Relaxed structures from a DFT study of the reaction H(g) + H* → H2(g) (abstraction by a radical) at a surface P atom on H-covered GaP(001)-2×2

They can include metastable forms and reference structures, such as a clean host or a free molecule. Learned potentials proposed many of the starting structures, and made any amorphous part.

A slab (Ga24H17P32, net moment 1 μB), relaxed in r2SCAN+rVV10 with the first 28 atoms held:
73
Lattice="10.8736 0 0 0 10.8736 0 0 0 25" pbc="T T F"
H 0.59 0.59 6
H 6.027 0.59 6
H 2.128 2.128 6
H 7.565 2.128 6
H 4.846 4.846 6
H 10.283 4.846 6
H 0.59 6.027 6
H 6.027 6.027 6
H 2.128 7.565 6
H 7.565 7.565 6
H 4.846 10.283 6
H 10.283 10.283 6
P 1.359 1.359 6.929
P 6.796 1.359 6.929
P 4.078 4.078 6.929
P 9.514 4.078 6.929
P 1.359 6.796 6.929
P 6.796 6.796 6.929
P 4.078 9.514 6.929
P 9.514 9.514 6.929
Ga 2.718 0 8.288
Ga 8.155 0 8.288
Ga 0 2.718 8.288
Ga 5.437 2.718 8.288
Ga 2.718 5.437 8.288
Ga 8.155 5.437 8.288
Ga 0 8.155 8.288
Ga 5.437 8.155 8.288
P 4.117 1.347 9.643
P 9.459 1.433 9.638
P 6.856 4.039 9.631
P 1.345 4.119 9.63
P 9.542 6.795 9.639
P 1.432 9.462 9.632
P 4.046 6.868 9.668
P 6.785 9.532 9.657
Ga 0.023 0.018 10.825
Ga 2.766 2.78 10.881
Ga 5.518 5.487 10.895
Ga 8.176 8.157 10.948
Ga 5.469 0.022 11.129
Ga 8.198 2.801 11.139
Ga 0.011 5.459 11.102
Ga 2.761 8.22 11.166
P 1.398 1.377 12.109
P 4.103 4.154 12.153
P 9.531 9.582 12.151
P 6.941 6.717 12.276
P 9.551 4.13 12.545
P 6.809 1.44 12.557
P 1.349 6.851 12.559
P 4.132 9.549 12.596
Ga 0.086 2.555 13.648
Ga 8.385 0.038 13.696
Ga 2.687 0.257 13.704
Ga 5.232 2.86 13.723
Ga 2.92 5.443 13.703
Ga 5.559 7.947 13.708
Ga 10.656 8.281 13.721
Ga 8.321 5.423 14.294
P 2 3.488 14.809
P 7.426 9.012 14.824
P 0.743 10.217 14.827
P 6.077 4.78 14.952
P 10.063 0.924 15.123
P 3.568 1.928 15.134
P 4.54 6.378 15.152
P 9.01 7.527 15.243
H 9.028 4.514 15.408
H 1.631 3.808 16.135
H 7.041 9.376 16.137
H 1.068 9.888 16.163
H 6.225 4.37 16.297
